Relaxed surfaces of RbAu (F-43m)

Miller indices refer to the conventional cell with roughly a = 7.7 Å. A slab's termination, or an adsorbate's site, needn't be the most stable one. Unless it was free, the lattice is the bulk crystal's, which may come from another functional.

A (110) slab (6 Au and 6 Rb atoms), relaxed in r2SCAN+rVV10:
12
Lattice="5.4309 0 0 0 7.6805 0 0 0 29.4774" pbc="T T F"
Au 2.715 1.934 7.889
Rb 0 0.126 8.091
Rb 2.715 3.802 10.613
Au 0 5.741 10.691
Au 2.715 1.879 13.333
Rb 0 7.639 13.427
Rb 2.715 3.799 16.05
Au 0 5.719 16.144
Au 2.715 1.901 18.787
Rb 0 7.643 18.864
Rb 2.715 3.966 21.386
Au 0 5.774 21.588

A (211) slab (20 Au and 20 Rb atoms), relaxed in r2SCAN+rVV10 with the first 20 atoms held:
40
Lattice="10.8619 0 0 0 13.3031 0 0 0 31.5778" pbc="T T F"
Au 0 1.109 12.653
Au 5.431 1.109 12.653
Rb 0 4.434 12.653
Rb 5.431 4.434 12.653
Rb 2.715 0 14.221
Rb 8.146 0 14.221
Au 2.715 9.977 14.221
Au 8.146 9.977 14.221
Au 0 5.543 15.789
Au 5.431 5.543 15.789
Rb 0 8.869 15.789
Rb 5.431 8.869 15.789
Au 2.715 1.109 17.357
Au 8.146 1.109 17.357
Rb 2.715 4.434 17.357
Rb 8.146 4.434 17.357
Rb 0 0 18.924
Rb 5.431 0 18.924
Au 0 9.977 18.924
Au 5.431 9.977 18.924
Au 0.07 10.1 9.322
Au 5.361 10.1 9.322
Rb 8.146 4.963 9.583
Rb 5.622 0.011 9.685
Rb 10.671 0.011 9.685
Au 2.715 5.27 10.741
Rb 2.715 8.717 11.027
Rb 8.146 9.444 11.026
Au 8.146 1.959 11.115
Au 8.146 6.465 12.497
Rb 8.146 8.584 20.311
Au 8.146 5.25 20.534
Au 2.715 5.69 20.561
Rb 2.715 9.095 20.655
Rb 0.048 4.143 21.944
Rb 5.383 4.143 21.944
Au 5.454 0.892 22.1
Au 10.839 0.892 22.1
Rb 8.146 12.513 23.173
Au 8.146 9.262 23.432

A (100) slab (8 Au and 8 Rb atoms), relaxed in r2SCAN+rVV10:
16
Lattice="7.6805 0 0 0 7.6805 0 0 0 31.261" pbc="T T F"
Au 1.92 5.76 8.153
Rb 3.809 3.871 9.83
Rb 0.031 7.65 9.83
Au 1.92 1.92 11.786
Au 5.76 5.76 11.786
Rb 0.067 3.907 13.711
Rb 3.773 7.613 13.711
Au 5.76 1.92 15.496
Au 1.92 5.76 15.765
Rb 7.613 0.067 17.55
Rb 3.907 3.773 17.55
Au 1.92 1.92 19.475
Au 5.76 5.76 19.475
Rb 3.871 0.031 21.432
Rb 7.65 3.809 21.432
Au 5.76 1.92 23.108

A (110) slab (8 Au and 8 Rb atoms), relaxed in r2SCAN+rVV10 with the first 4 atoms held:
16
Lattice="5.4309 0 0 0 7.6805 0 0 0 34.9083" pbc="T T F"
Rb 2.715 3.84 16.096
Au 0 5.76 16.096
Rb 0 0 18.812
Au 2.715 1.92 18.812
Au 2.715 1.961 7.889
Rb 0 0.145 8.058
Rb 2.715 3.824 10.624
Au 0 5.767 10.662
Rb 0 0.004 13.387
Au 2.715 1.929 13.369
Rb 2.715 3.845 21.522
Au 0 5.77 21.54
Au 2.715 1.927 24.246
Rb 0 7.664 24.285
Rb 2.715 3.985 26.85
Au 0 5.801 27.019
